Relaxed point defects in Sn2WO5 (P21/c)

Each is one defect in a periodic cell, named by the atoms that it adds and removes. Nearby atoms may have rearranged, and its site needn't be the most stable one. Unless it was free, the lattice is the bulk crystal's, which may come from another functional.

One interstitial H atom (HO80Sn32W16, charge +1), loosely relaxed in r2SCAN+rVV10:
129
Lattice="4.3439 0 -9.6803 0 13.6506 0 11.5424 0 9.6133" pbc="T T T"
Sn 4.353 2.006 -8.636
O 6.374 10.128 -7.589
Sn 6.553 12.264 -7.482
O 4.458 3.228 -6.878
Sn 4.571 5.451 -6.789
O 5.858 7.681 -6.785
O 8.332 12.101 -6.339
O 3.848 0.799 -6.073
W 6.07 9.185 -5.897
O 4.293 9.796 -5.695
O 6.349 5.199 -5.643
O 7.921 9.294 -5.467
Sn 8.2 1.999 -5.28
W 4.091 2.291 -5.218
O 2.332 2.945 -4.994
O 6.324 11.226 -5.049
O 5.947 2.412 -4.714
O 9.942 10.704 -4.741
W 8.177 11.348 -4.523
Sn 4.084 11.636 -4.49
O 4.361 4.349 -4.293
O 7.988 3.829 -4.063
O 5.934 8.434 -4.113
W 6.219 4.445 -3.857
Sn 2.154 4.783 -3.803
Sn 10.084 4.786 -3.839
O 8.396 12.843 -3.671
O 3.948 1.544 -3.407
O 6.448 5.955 -2.978
Sn 7.703 8.158 -2.933
O 7.801 10.406 -2.872
Sn 4.37 8.214 -2.664
O 4.2 10.352 -2.742
O 12.151 10.365 -2.742
Sn 12.304 8.216 -2.641
Sn 5.733 1.378 -2.266
O 5.904 3.517 -2.17
O 10.235 3.586 -2.068
Sn 2.396 1.341 -1.959
Sn 10.304 1.341 -2.007
O 2.287 3.576 -2.038
O 11.496 12.786 -1.963
O 3.69 12.803 -1.937
O 14.1 8.321 -1.45
O 6.132 8.371 -1.498
O 1.678 6.008 -1.227
O 9.657 6.02 -1.247
W 3.897 11.295 -1.055
W 11.743 11.291 -1.069
Sn 7.906 11.623 -1.11
O 2.111 10.697 -0.865
O 10.013 10.663 -0.865
O 4.18 1.618 -0.801
O 12.096 1.58 -0.836
O 5.745 11.167 -0.631
O 13.67 11.156 -0.649
Sn 13.994 4.702 -0.479
W 1.924 4.513 -0.382
W 9.874 4.516 -0.413
Sn 6.029 4.824 -0.441
O 12.075 9.291 -0.255
O 0.16 3.841 -0.167
O 8.116 3.882 -0.183
O 4.128 9.254 -0.182
O 15.7 9.873 0.031
O 3.776 4.4 0.12
O 11.738 4.356 0.097
O 7.753 9.759 0.095
W 13.932 9.332 0.22
Sn 1.912 8.859 0.348
W 5.989 9.113 0.322
Sn 9.78 8.82 0.38
O 10.13 2.449 0.531
O 2.195 2.46 0.561
O 13.762 2.938 0.724
H 14.181 6.843 0.651
O 3.767 12.038 0.729
O 11.702 12.035 0.706
O 5.821 3 0.781
W 11.978 2.34 0.938
Sn 7.904 2.032 1.006
W 4.056 2.368 0.982
O 6.217 7.615 1.163
O 14.191 7.688 1.15
O 1.771 5.258 1.432
O 9.746 5.266 1.407
O 12.243 0.83 1.831
O 4.299 0.862 1.864
O 13.618 10.019 1.938
Sn 5.545 12.314 1.905
Sn 13.454 12.432 1.899
O 5.645 10.058 1.974
O 9.96 10.117 2.095
Sn 10.127 12.249 2.207
O 11.681 3.269 2.639
Sn 3.557 5.438 2.573
Sn 11.519 5.406 2.552
O 3.734 3.3 2.668
O 8.073 3.233 2.776
Sn 8.167 5.471 2.832
O 9.417 7.684 2.908
O 11.931 12.107 3.322
O 7.46 0.801 3.573
Sn 13.752 8.826 3.728
Sn 5.782 8.857 3.747
W 9.66 9.183 3.8
O 9.953 5.206 4.012
O 7.893 9.804 4.006
O 11.521 9.276 4.2
Sn 11.814 1.993 4.387
W 7.687 2.294 4.428
O 5.933 2.947 4.647
O 9.94 11.223 4.608
O 13.551 10.673 4.883
O 9.544 2.414 4.964
W 11.797 11.312 5.127
Sn 7.661 11.645 5.183
O 7.961 4.35 5.364
O 11.584 3.824 5.584
O 9.537 8.441 5.593
W 9.814 4.443 5.776
O 12.052 12.795 6.003
O 7.529 1.534 6.238
O 10.045 5.932 6.696
Sn 11.317 8.118 6.746
O 11.422 10.38 6.782
Sn 9.31 1.358 7.37
O 9.498 3.494 7.488
Sn 11.627 11.677 8.472

One interstitial H atom (HO80Sn32W16, charge -1), loosely relaxed in r2SCAN+rVV10:
129
Lattice="4.3439 0 -9.6803 0 13.6506 0 11.5424 0 9.6133" pbc="T T T"
Sn 4.324 2.048 -8.667
O 6.365 10.133 -7.566
Sn 6.547 12.267 -7.464
O 4.459 3.221 -6.894
Sn 4.575 5.452 -6.772
O 5.824 7.699 -6.758
O 8.328 12.106 -6.326
O 3.888 0.778 -6.082
W 6.058 9.199 -5.869
O 6.352 5.166 -5.652
O 4.287 9.819 -5.67
O 7.915 9.301 -5.457
Sn 8.238 2 -5.257
W 4.13 2.274 -5.232
O 2.362 2.917 -4.99
O 6.325 11.236 -5.025
O 5.979 2.377 -4.759
O 9.942 10.705 -4.741
W 8.18 11.343 -4.507
Sn 4.062 11.641 -4.454
O 4.384 4.317 -4.301
O 8.015 3.826 -4.07
O 5.931 8.443 -4.091
W 6.236 4.418 -3.825
Sn 2.149 4.744 -3.803
Sn 10.132 4.783 -3.807
O 8.41 12.839 -3.657
O 3.974 1.522 -3.413
O 6.471 5.959 -3.006
Sn 7.708 8.123 -2.931
O 7.821 10.401 -2.859
O 12.145 10.343 -2.764
Sn 12.319 8.204 -2.687
O 4.195 10.337 -2.727
Sn 4.379 8.195 -2.621
Sn 5.732 1.362 -2.234
O 5.93 3.476 -2.209
Sn 2.39 1.36 -1.991
Sn 10.349 1.374 -1.96
O 2.338 3.588 -2.011
O 10.267 3.598 -2.026
O 11.601 12.78 -1.957
O 3.623 12.769 -1.928
O 6.164 8.38 -1.488
O 14.091 8.37 -1.531
O 1.749 6.025 -1.212
O 9.595 6.023 -1.215
W 11.831 11.278 -1.069
Sn 7.958 11.621 -1.102
W 3.876 11.271 -1.037
O 10.06 10.67 -0.868
O 4.149 1.593 -0.81
O 12.125 1.627 -0.796
O 2.111 10.643 -0.831
O 13.691 11.176 -0.654
O 5.737 11.187 -0.626
Sn 13.994 4.817 -0.464
W 1.957 4.53 -0.354
W 9.837 4.525 -0.37
Sn 6.08 4.906 -0.323
O 8.111 3.8 -0.249
O 4.154 9.244 -0.188
O 12.093 9.248 -0.216
O 0.186 3.9 -0.142
O 7.768 9.795 0.104
O 15.71 9.764 0.06
O 3.805 4.396 0.189
O 11.689 4.424 0.169
W 6.008 9.147 0.327
W 13.946 9.125 0.29
Sn 1.89 8.823 0.391
Sn 9.833 8.842 0.356
O 2.193 2.478 0.568
O 10.14 2.459 0.566
O 5.817 2.928 0.726
O 3.756 12.027 0.745
O 11.712 12.043 0.71
O 13.762 3.006 0.774
Sn 7.914 2.05 1.046
W 4.056 2.356 0.978
W 11.995 2.384 0.992
O 14.175 7.632 1.14
O 6.244 7.653 1.174
H 6.76 5.171 1.431
O 1.791 5.289 1.448
O 9.613 5.243 1.452
O 4.276 0.837 1.856
O 12.245 0.865 1.856
O 13.594 10.07 1.944
Sn 5.532 12.339 1.91
Sn 13.491 12.328 1.875
O 5.642 10.083 1.978
O 9.972 10.163 2.071
Sn 10.16 12.292 2.179
Sn 11.437 5.447 2.518
Sn 3.565 5.418 2.617
O 3.777 3.278 2.682
O 11.686 3.304 2.681
O 8.029 3.265 2.829
O 9.444 7.732 2.833
Sn 7.997 5.501 2.897
O 11.94 12.106 3.321
O 7.516 0.798 3.617
Sn 5.791 8.868 3.744
Sn 13.732 8.859 3.708
W 9.663 9.209 3.759
O 7.89 9.826 3.969
O 10.02 5.173 4.083
O 11.518 9.301 4.183
Sn 11.832 1.991 4.417
W 7.729 2.294 4.474
O 9.929 11.243 4.621
O 5.964 2.938 4.71
O 13.542 10.693 4.907
O 9.582 2.408 4.964
W 11.781 11.343 5.136
Sn 7.668 11.649 5.188
O 8.001 4.314 5.471
O 9.532 8.42 5.533
O 11.64 3.743 5.69
W 9.86 4.449 5.801
O 12.019 12.834 5.992
O 7.573 1.538 6.284
O 10.099 5.943 6.725
Sn 11.302 8.125 6.709
O 11.414 10.395 6.782
Sn 9.351 1.395 7.441
O 9.562 3.494 7.541
Sn 11.555 11.603 8.548

One interstitial H atom (HO80Sn32W16, atomic moments summing to 0.9 μB), loosely relaxed in r2SCAN+rVV10:
129
Lattice="4.3439 0 -9.6803 0 13.6506 0 11.5424 0 9.6133" pbc="T T T"
Sn 4.342 1.999 -8.634
O 6.374 10.127 -7.59
Sn 6.553 12.261 -7.496
O 4.465 3.225 -6.876
Sn 4.569 5.457 -6.784
O 5.843 7.68 -6.782
O 8.327 12.1 -6.347
O 3.875 0.792 -6.068
W 6.063 9.188 -5.899
O 4.294 9.802 -5.686
O 6.35 5.201 -5.639
O 7.914 9.293 -5.465
Sn 8.214 2 -5.278
W 4.103 2.286 -5.216
O 6.32 11.227 -5.052
O 2.341 2.93 -4.994
O 9.931 10.7 -4.756
O 5.959 2.412 -4.708
W 8.172 11.345 -4.53
Sn 4.061 11.636 -4.489
O 4.365 4.343 -4.29
O 7.992 3.829 -4.059
O 5.93 8.432 -4.113
W 6.222 4.443 -3.855
Sn 2.144 4.772 -3.801
Sn 10.093 4.79 -3.834
O 8.401 12.843 -3.683
O 3.958 1.54 -3.403
O 6.452 5.95 -2.973
Sn 7.703 8.169 -2.937
O 7.802 10.41 -2.875
O 12.11 10.354 -2.777
Sn 4.362 8.208 -2.675
O 4.196 10.346 -2.746
Sn 12.32 8.219 -2.629
Sn 5.739 1.373 -2.258
O 5.906 3.514 -2.166
O 10.234 3.581 -2.068
Sn 2.405 1.326 -1.956
Sn 10.311 1.32 -2.004
O 2.294 3.566 -2.034
O 11.522 12.806 -1.974
O 3.694 12.799 -1.938
O 14.096 8.316 -1.507
O 6.131 8.368 -1.504
O 9.645 6.015 -1.25
O 1.685 5.999 -1.229
W 3.901 11.287 -1.057
W 11.788 11.31 -1.076
Sn 7.957 11.606 -1.1
O 2.117 10.694 -0.863
O 10.017 10.663 -0.868
O 4.187 1.613 -0.795
O 12.096 1.585 -0.835
O 13.658 11.205 -0.698
O 5.746 11.163 -0.631
Sn 13.995 4.709 -0.493
W 1.926 4.506 -0.38
W 9.874 4.514 -0.414
Sn 6.038 4.824 -0.44
O 0.165 3.834 -0.167
O 8.114 3.878 -0.182
O 4.13 9.257 -0.186
O 12.08 9.316 -0.235
O 15.717 9.881 0.043
O 3.78 4.399 0.126
O 11.736 4.367 0.09
O 7.753 9.753 0.088
Sn 9.821 8.84 0.345
Sn 1.875 8.859 0.343
W 5.988 9.112 0.312
W 13.934 9.331 0.257
O 10.127 2.45 0.534
O 2.198 2.455 0.563
O 13.765 2.937 0.726
H 14.212 6.868 0.675
O 3.77 12.041 0.726
O 11.681 12.047 0.716
O 5.822 3.003 0.785
W 11.979 2.347 0.943
Sn 7.912 2.034 1.011
W 4.057 2.369 0.986
O 6.208 7.613 1.157
O 14.197 7.688 1.217
O 1.769 5.256 1.432
O 9.744 5.264 1.406
O 12.223 0.848 1.842
O 4.304 0.868 1.872
Sn 5.549 12.297 1.903
Sn 13.455 12.337 1.903
O 5.646 10.056 1.971
O 13.592 10.08 2.025
O 9.951 10.119 2.083
Sn 10.115 12.25 2.185
Sn 11.517 5.419 2.549
O 11.687 3.284 2.639
Sn 3.552 5.44 2.573
O 3.734 3.302 2.673
O 8.071 3.241 2.777
Sn 8.182 5.497 2.838
O 9.419 7.676 2.891
O 11.901 12.123 3.328
O 7.448 0.81 3.568
Sn 13.737 8.824 3.73
Sn 5.791 8.856 3.743
W 9.656 9.18 3.788
O 9.96 5.203 4.017
O 7.881 9.8 3.985
O 11.508 9.297 4.189
Sn 11.821 1.981 4.369
W 7.689 2.299 4.424
O 5.934 2.956 4.647
O 9.92 11.212 4.618
O 13.537 10.695 4.896
O 9.545 2.403 4.95
W 11.78 11.332 5.129
Sn 7.656 11.632 5.183
O 7.966 4.346 5.372
O 11.593 3.8 5.584
O 9.529 8.418 5.558
W 9.824 4.426 5.778
O 12.023 12.823 5.992
O 7.528 1.539 6.236
O 10.07 5.9 6.708
Sn 11.293 8.142 6.761
O 11.412 10.401 6.785
Sn 9.304 1.333 7.375
O 9.504 3.471 7.484
Sn 11.607 11.669 8.497

One interstitial H atom (HO80Sn32W16, charge +1), loosely relaxed in HSE06:
129
Lattice="4.3439 0 -9.6803 0 13.6506 0 11.5424 0 9.6133" pbc="T T T"
Sn 4.367 2.013 -8.631
O 6.356 10.137 -7.573
Sn 6.557 12.264 -7.484
O 4.45 3.217 -6.866
Sn 4.579 5.436 -6.788
O 5.869 7.695 -6.761
O 8.325 12.105 -6.342
O 3.871 0.792 -6.052
W 6.067 9.196 -5.889
O 4.296 9.796 -5.68
O 6.346 5.176 -5.649
O 7.913 9.312 -5.465
Sn 8.202 2.004 -5.293
W 4.1 2.282 -5.21
O 2.345 2.926 -4.977
O 6.325 11.229 -5.047
O 9.93 10.722 -4.755
O 5.948 2.407 -4.713
W 8.17 11.356 -4.53
Sn 4.083 11.626 -4.475
O 4.367 4.332 -4.294
O 7.984 3.826 -4.075
O 5.932 8.458 -4.106
W 6.221 4.433 -3.865
Sn 2.162 4.768 -3.801
Sn 10.092 4.77 -3.837
O 8.376 12.847 -3.69
O 3.954 1.54 -3.402
O 6.436 5.941 -3.002
Sn 7.69 8.172 -2.934
O 7.811 10.416 -2.885
Sn 4.368 8.212 -2.668
O 4.178 10.344 -2.726
O 12.133 10.363 -2.729
Sn 12.315 8.225 -2.642
Sn 5.729 1.379 -2.262
O 5.922 3.51 -2.183
O 10.225 3.592 -2.056
Sn 2.406 1.355 -1.956
Sn 10.314 1.352 -2.006
O 2.278 3.583 -2.026
O 3.701 12.789 -1.914
O 11.507 12.774 -1.941
O 14.097 8.321 -1.451
O 6.122 8.367 -1.502
O 1.703 6.011 -1.207
O 9.682 6.023 -1.228
W 11.738 11.28 -1.063
Sn 7.892 11.609 -1.113
W 3.894 11.285 -1.048
O 2.113 10.701 -0.85
O 10.015 10.661 -0.853
O 4.18 1.64 -0.806
O 12.098 1.601 -0.842
O 13.662 11.145 -0.647
O 5.737 11.151 -0.631
Sn 13.998 4.692 -0.489
Sn 6.033 4.816 -0.455
W 1.931 4.519 -0.374
W 9.883 4.522 -0.405
O 12.076 9.292 -0.251
O 0.174 3.85 -0.15
O 8.13 3.897 -0.167
O 4.128 9.252 -0.181
O 15.686 9.867 0.01
O 3.777 4.404 0.12
O 11.739 4.358 0.095
O 7.741 9.741 0.078
W 13.926 9.333 0.21
W 5.98 9.106 0.314
Sn 9.773 8.822 0.391
Sn 1.912 8.871 0.364
O 10.139 2.461 0.531
O 2.203 2.475 0.56
H 14.183 6.849 0.645
O 13.761 2.933 0.711
O 3.768 12.016 0.735
O 11.699 12.016 0.71
O 5.819 3.001 0.768
W 11.982 2.351 0.929
Sn 7.915 2.048 1.008
W 4.059 2.38 0.974
O 6.194 7.612 1.145
O 14.166 7.689 1.14
O 1.775 5.257 1.435
O 9.755 5.266 1.412
O 12.234 0.84 1.806
O 4.288 0.876 1.84
O 13.625 10.005 1.928
Sn 5.534 12.302 1.904
Sn 13.44 12.426 1.893
O 5.655 10.051 1.96
O 9.938 10.119 2.104
Sn 10.123 12.241 2.203
O 11.703 3.268 2.624
Sn 3.549 5.434 2.576
Sn 11.519 5.396 2.555
O 3.753 3.305 2.655
O 8.061 3.225 2.789
Sn 8.181 5.457 2.835
O 9.43 7.696 2.929
O 11.922 12.111 3.313
O 7.482 0.798 3.592
Sn 13.746 8.83 3.736
Sn 5.77 8.875 3.744
W 9.657 9.195 3.805
O 9.955 5.182 4.007
O 7.895 9.808 4.016
O 11.512 9.294 4.2
Sn 11.816 2 4.376
W 7.694 2.287 4.435
O 9.94 11.227 4.607
O 5.945 2.931 4.663
O 13.537 10.69 4.864
O 9.543 2.41 4.963
W 11.789 11.324 5.117
Sn 7.659 11.639 5.197
O 7.969 4.334 5.365
O 11.58 3.818 5.575
O 9.537 8.465 5.595
W 9.818 4.432 5.769
O 12.027 12.807 5.976
O 7.536 1.531 6.242
O 10.035 5.92 6.673
Sn 11.304 8.138 6.744
O 11.436 10.394 6.767
Sn 9.309 1.36 7.371
O 9.518 3.489 7.478
Sn 11.625 11.67 8.466

One interstitial H atom (HO80Sn32W16, atomic moments summing to 1 μB), loosely relaxed in HSE06:
129
Lattice="4.3439 0 -9.6803 0 13.6506 0 11.5424 0 9.6133" pbc="T T T"
Sn 4.353 2.003 -8.626
O 6.361 10.133 -7.571
Sn 6.555 12.26 -7.491
O 4.452 3.214 -6.863
Sn 4.575 5.443 -6.783
O 5.851 7.696 -6.755
O 8.324 12.103 -6.349
O 3.9 0.786 -6.047
W 6.058 9.201 -5.886
O 4.298 9.808 -5.673
O 6.348 5.177 -5.647
O 7.905 9.307 -5.46
Sn 8.215 2.009 -5.288
W 4.109 2.279 -5.207
O 2.352 2.91 -4.978
O 6.326 11.233 -5.048
O 9.923 10.712 -4.772
O 5.957 2.407 -4.708
W 8.169 11.35 -4.536
Sn 4.063 11.628 -4.471
O 4.372 4.328 -4.29
O 7.988 3.829 -4.073
O 5.928 8.456 -4.103
W 6.224 4.431 -3.863
Sn 2.155 4.754 -3.799
Sn 10.103 4.777 -3.835
O 8.386 12.843 -3.698
O 3.965 1.535 -3.397
O 6.435 5.938 -2.998
Sn 7.695 8.181 -2.943
O 7.819 10.416 -2.885
O 12.097 10.356 -2.755
Sn 4.366 8.209 -2.664
O 4.177 10.34 -2.728
Sn 12.327 8.217 -2.631
Sn 5.738 1.375 -2.257
O 5.926 3.508 -2.179
O 10.22 3.593 -2.057
Sn 2.415 1.337 -1.953
Sn 10.319 1.34 -2.007
O 2.284 3.572 -2.022
O 3.703 12.783 -1.915
O 11.541 12.797 -1.944
O 14.098 8.31 -1.512
O 6.13 8.367 -1.507
O 1.696 5.994 -1.208
O 9.668 6.023 -1.234
W 11.795 11.298 -1.07
Sn 7.943 11.597 -1.105
W 3.898 11.276 -1.045
O 10.033 10.676 -0.856
O 4.188 1.633 -0.801
O 12.09 1.613 -0.844
O 2.12 10.7 -0.846
O 13.661 11.212 -0.707
O 5.74 11.152 -0.628
Sn 13.995 4.683 -0.501
Sn 6.038 4.817 -0.452
W 1.929 4.504 -0.371
W 9.88 4.525 -0.408
O 0.177 3.835 -0.15
O 8.123 3.901 -0.169
O 4.136 9.251 -0.187
O 12.089 9.311 -0.237
O 15.7 9.886 0.042
O 3.775 4.401 0.128
O 11.733 4.376 0.091
O 7.747 9.743 0.071
W 5.989 9.111 0.304
W 13.939 9.308 0.251
Sn 1.883 8.881 0.356
Sn 9.831 8.858 0.361
O 10.129 2.475 0.531
O 2.207 2.463 0.564
O 13.758 2.924 0.716
H 14.23 6.866 0.661
O 3.77 12.019 0.736
O 11.693 12.015 0.718
O 5.818 3.006 0.771
W 11.975 2.35 0.937
Sn 7.922 2.052 1.008
W 4.06 2.379 0.978
O 6.199 7.616 1.139
O 14.187 7.669 1.207
O 1.77 5.252 1.438
O 9.748 5.271 1.411
O 12.183 0.857 1.818
O 4.295 0.88 1.85
Sn 5.54 12.29 1.899
Sn 13.454 12.278 1.913
O 5.656 10.05 1.957
O 13.586 10.063 2.017
O 9.935 10.131 2.097
Sn 10.127 12.254 2.17
Sn 11.518 5.419 2.549
O 11.706 3.294 2.623
Sn 3.548 5.436 2.572
O 3.752 3.307 2.66
O 8.058 3.236 2.786
Sn 8.188 5.485 2.841
O 9.44 7.694 2.914
O 11.89 12.124 3.326
O 7.471 0.806 3.582
Sn 13.715 8.845 3.734
Sn 5.779 8.869 3.739
W 9.655 9.197 3.794
O 9.959 5.18 4.007
O 7.884 9.804 3.992
O 11.501 9.318 4.191
Sn 11.818 1.986 4.352
W 7.695 2.293 4.427
O 9.915 11.219 4.623
O 5.945 2.942 4.659
O 9.543 2.396 4.944
O 13.521 10.724 4.891
W 11.767 11.346 5.123
Sn 7.66 11.628 5.187
O 7.972 4.329 5.369
O 11.587 3.798 5.569
O 9.527 8.448 5.564
W 9.824 4.415 5.767
O 11.987 12.837 5.972
O 7.53 1.535 6.235
O 10.051 5.891 6.676
Sn 11.291 8.166 6.751
O 11.42 10.417 6.777
Sn 9.294 1.34 7.376
O 9.523 3.466 7.468
Sn 11.581 11.674 8.495

One interstitial H atom (HO80Sn32W16, charge -1), loosely relaxed in HSE06:
129
Lattice="4.3439 0 -9.6803 0 13.6506 0 11.5424 0 9.6133" pbc="T T T"
Sn 4.334 2.061 -8.664
O 6.348 10.141 -7.553
Sn 6.55 12.268 -7.469
O 4.444 3.212 -6.881
Sn 4.585 5.437 -6.768
O 5.838 7.712 -6.734
O 8.321 12.11 -6.331
O 3.908 0.776 -6.062
W 6.057 9.21 -5.864
O 6.352 5.144 -5.66
O 4.291 9.822 -5.658
O 7.909 9.317 -5.457
Sn 8.238 2.007 -5.271
W 4.137 2.268 -5.221
O 2.372 2.901 -4.969
O 6.327 11.239 -5.024
O 5.978 2.369 -4.764
O 9.932 10.724 -4.758
W 8.173 11.352 -4.516
Sn 4.062 11.634 -4.438
O 4.39 4.303 -4.303
O 8.013 3.825 -4.089
O 5.932 8.465 -4.087
W 6.238 4.402 -3.835
Sn 2.158 4.735 -3.8
Sn 10.139 4.768 -3.806
O 8.389 12.843 -3.676
O 3.977 1.517 -3.409
O 6.461 5.942 -3.033
Sn 7.696 8.136 -2.934
O 7.833 10.41 -2.874
O 12.124 10.334 -2.75
Sn 12.322 8.206 -2.689
O 4.177 10.328 -2.713
Sn 4.385 8.193 -2.623
Sn 5.727 1.364 -2.233
O 5.953 3.463 -2.231
Sn 2.396 1.373 -1.987
Sn 10.36 1.39 -1.96
O 2.322 3.597 -2
O 10.262 3.606 -2.018
O 3.634 12.756 -1.905
O 11.613 12.767 -1.934
O 6.159 8.377 -1.49
O 14.084 8.366 -1.534
O 1.767 6.03 -1.193
O 9.619 6.023 -1.196
W 11.829 11.268 -1.064
Sn 7.947 11.607 -1.107
W 3.874 11.261 -1.031
O 10.063 10.669 -0.856
O 4.147 1.615 -0.819
O 12.125 1.65 -0.802
O 2.115 10.641 -0.818
O 13.683 11.159 -0.654
O 5.73 11.171 -0.626
Sn 13.999 4.809 -0.481
W 9.847 4.526 -0.365
W 1.964 4.539 -0.346
Sn 6.08 4.905 -0.325
O 8.124 3.814 -0.23
O 4.156 9.241 -0.186
O 12.094 9.245 -0.216
O 0.198 3.915 -0.127
O 15.699 9.746 0.044
O 7.758 9.78 0.087
O 3.799 4.402 0.191
O 11.689 4.43 0.171
W 6.003 9.143 0.318
W 13.939 9.119 0.281
Sn 1.888 8.83 0.406
Sn 9.833 8.854 0.373
O 2.201 2.494 0.565
O 10.147 2.474 0.567
O 5.815 2.921 0.713
O 3.755 12.006 0.749
O 11.712 12.021 0.715
O 13.757 3.008 0.758
Sn 7.92 2.055 1.046
W 4.06 2.37 0.967
W 11.996 2.395 0.985
O 14.153 7.629 1.121
O 6.228 7.653 1.158
H 6.741 5.147 1.49
O 9.614 5.242 1.452
O 1.795 5.292 1.453
O 4.266 0.853 1.83
O 12.234 0.879 1.834
O 13.606 10.061 1.93
Sn 5.519 12.329 1.906
Sn 13.48 12.314 1.873
O 5.655 10.077 1.964
O 9.953 10.172 2.088
Sn 10.165 12.292 2.176
Sn 11.431 5.447 2.521
Sn 3.562 5.411 2.619
O 3.795 3.281 2.667
O 11.703 3.312 2.668
O 8.018 3.253 2.839
Sn 7.997 5.483 2.889
O 9.465 7.743 2.862
O 11.934 12.108 3.318
O 7.531 0.795 3.635
Sn 5.781 8.886 3.74
Sn 13.724 8.875 3.705
W 9.665 9.22 3.767
O 7.896 9.825 3.984
O 10.023 5.154 4.081
O 11.513 9.318 4.185
Sn 11.833 1.996 4.404
W 7.735 2.287 4.482
O 9.932 11.245 4.622
O 5.976 2.923 4.725
O 13.533 10.711 4.892
O 9.58 2.408 4.96
W 11.777 11.349 5.13
Sn 7.668 11.642 5.203
O 8.008 4.3 5.473
O 9.532 8.445 5.541
O 11.636 3.746 5.672
W 9.863 4.441 5.79
O 11.999 12.837 5.974
O 7.583 1.536 6.288
O 10.093 5.932 6.699
Sn 11.292 8.139 6.709
O 11.427 10.404 6.77
Sn 9.353 1.399 7.446
O 9.576 3.491 7.524
Sn 11.545 11.589 8.546

One interstitial C atom (CO80Sn32W16, charge +2), loosely relaxed in r2SCAN+rVV10:
129
Lattice="4.3439 0 -9.6803 0 13.6506 0 11.5424 0 9.6133" pbc="T T T"
Sn 4.362 2.023 -8.642
O 6.313 10.111 -7.529
Sn 6.447 12.236 -7.395
O 4.54 3.221 -6.873
Sn 4.61 5.457 -6.802
O 5.755 7.695 -6.718
O 8.294 12.139 -6.324
O 3.926 0.788 -6.072
W 6 9.186 -5.81
O 6.407 5.218 -5.627
O 4.244 9.814 -5.605
O 7.878 9.268 -5.427
Sn 8.286 2.006 -5.251
W 4.158 2.283 -5.222
O 6.314 11.232 -5.053
O 2.405 2.942 -5.002
O 9.917 10.627 -4.809
O 6.015 2.406 -4.69
W 8.173 11.29 -4.544
Sn 3.981 11.667 -4.447
O 4.427 4.335 -4.281
O 8.055 3.838 -4.073
O 5.89 8.452 -4.017
W 6.28 4.435 -3.871
Sn 2.213 4.784 -3.816
Sn 10.179 4.786 -3.809
O 8.503 12.747 -3.626
O 3.985 1.526 -3.406
O 6.492 5.916 -2.922
Sn 7.668 8.114 -2.877
O 7.798 10.381 -2.88
O 12.117 10.354 -2.781
Sn 12.262 8.215 -2.699
O 4.143 10.419 -2.682
Sn 4.29 8.264 -2.558
Sn 5.756 1.336 -2.272
O 5.981 3.46 -2.175
Sn 2.389 1.373 -1.99
Sn 10.386 1.376 -1.971
O 2.387 3.626 -2.02
O 10.295 3.588 -2.04
O 11.657 12.816 -1.979
O 3.358 12.798 -1.945
O 14.016 8.355 -1.515
O 6.103 8.36 -1.364
Sn 8.159 11.75 -1.282
O 1.744 6.045 -1.194
O 9.737 6.029 -1.208
W 11.837 11.309 -1.101
W 3.624 11.32 -1.023
O 10.032 10.713 -0.948
O 4.191 1.572 -0.792
O 12.172 1.607 -0.815
O 1.934 10.675 -0.834
O 13.66 11.14 -0.662
O 5.672 11.259 -0.641
Sn 6.106 4.71 -0.479
W 1.965 4.535 -0.374
W 9.938 4.528 -0.369
Sn 14.019 4.822 -0.449
O 4.044 9.346 -0.275
O 0.222 3.885 -0.158
O 8.169 3.865 -0.171
O 12.011 9.252 -0.211
O 7.738 9.96 0.044
O 11.797 4.374 0.112
W 5.945 9.592 0.126
O 15.638 9.741 0.103
O 3.842 4.357 0.165
Sn 9.863 8.878 0.303
W 13.883 9.09 0.317
O 10.195 2.454 0.545
Sn 1.748 8.794 0.465
O 2.233 2.464 0.562
O 11.674 12.035 0.685
O 3.691 12.075 0.72
O 5.865 2.952 0.752
O 13.828 2.977 0.765
C 7.314 6.676 0.915
Sn 8.021 2.016 1.006
W 4.079 2.386 0.956
W 12.061 2.354 0.968
O 6.665 7.629 1.117
O 14.113 7.589 1.147
O 1.849 5.282 1.447
O 9.824 5.217 1.458
O 12.297 0.836 1.84
O 4.35 0.859 1.882
O 5.608 9.837 1.906
Sn 13.434 12.325 1.907
O 13.511 10.032 1.952
Sn 5.44 12.639 1.953
O 9.942 10.116 2.059
Sn 10.101 12.25 2.159
Sn 3.622 5.402 2.591
Sn 11.613 5.409 2.575
O 3.791 3.273 2.68
O 11.749 3.272 2.66
O 8.138 3.212 2.783
Sn 8.29 5.38 2.937
O 9.434 7.662 2.854
O 11.868 12.103 3.317
O 7.489 0.788 3.594
Sn 13.655 8.851 3.742
Sn 5.769 8.784 3.79
W 9.629 9.163 3.752
O 7.846 9.76 3.943
O 10.071 5.187 4.051
O 11.478 9.299 4.188
Sn 11.88 1.965 4.389
W 7.76 2.272 4.457
O 9.857 11.21 4.586
O 6.012 2.954 4.67
O 13.482 10.72 4.931
O 9.62 2.389 4.958
W 11.709 11.349 5.141
Sn 7.651 11.625 5.134
O 8.053 4.341 5.352
O 9.496 8.403 5.532
O 11.67 3.782 5.641
W 9.911 4.415 5.833
O 11.908 12.852 5.983
O 7.605 1.543 6.261
O 10.135 5.931 6.709
Sn 11.252 8.137 6.744
O 11.316 10.417 6.781
Sn 9.387 1.358 7.412
O 9.554 3.501 7.507
Sn 11.41 11.645 8.535
